Relaxed crystal structures

TlHg2InTe4 (I-42m), relaxed in PBE:
{"group": "I-42m", "cell": {"a": 7.097, "c": 12.948}, "sites": [["Tl", "2a", 0, 0, 0], ["Hg", "4d", 0, 0.5, 0.25], ["In", "2b", 0, 0, 0.5], ["Te", "8i", 0.2751, 0.2751, 0.1346]]}

NaHg2InTe4 (I-42m), relaxed in r2SCAN+rVV10:
{"group": "I-42m", "cell": {"a": 6.742, "c": 12.711}, "sites": [["Na", "2a", 0, 0, 0], ["Hg", "4d", 0, 0.5, 0.25], ["In", "2b", 0, 0, 0.5], ["Te", "8i", 0.2615, 0.2615, 0.1277]]}
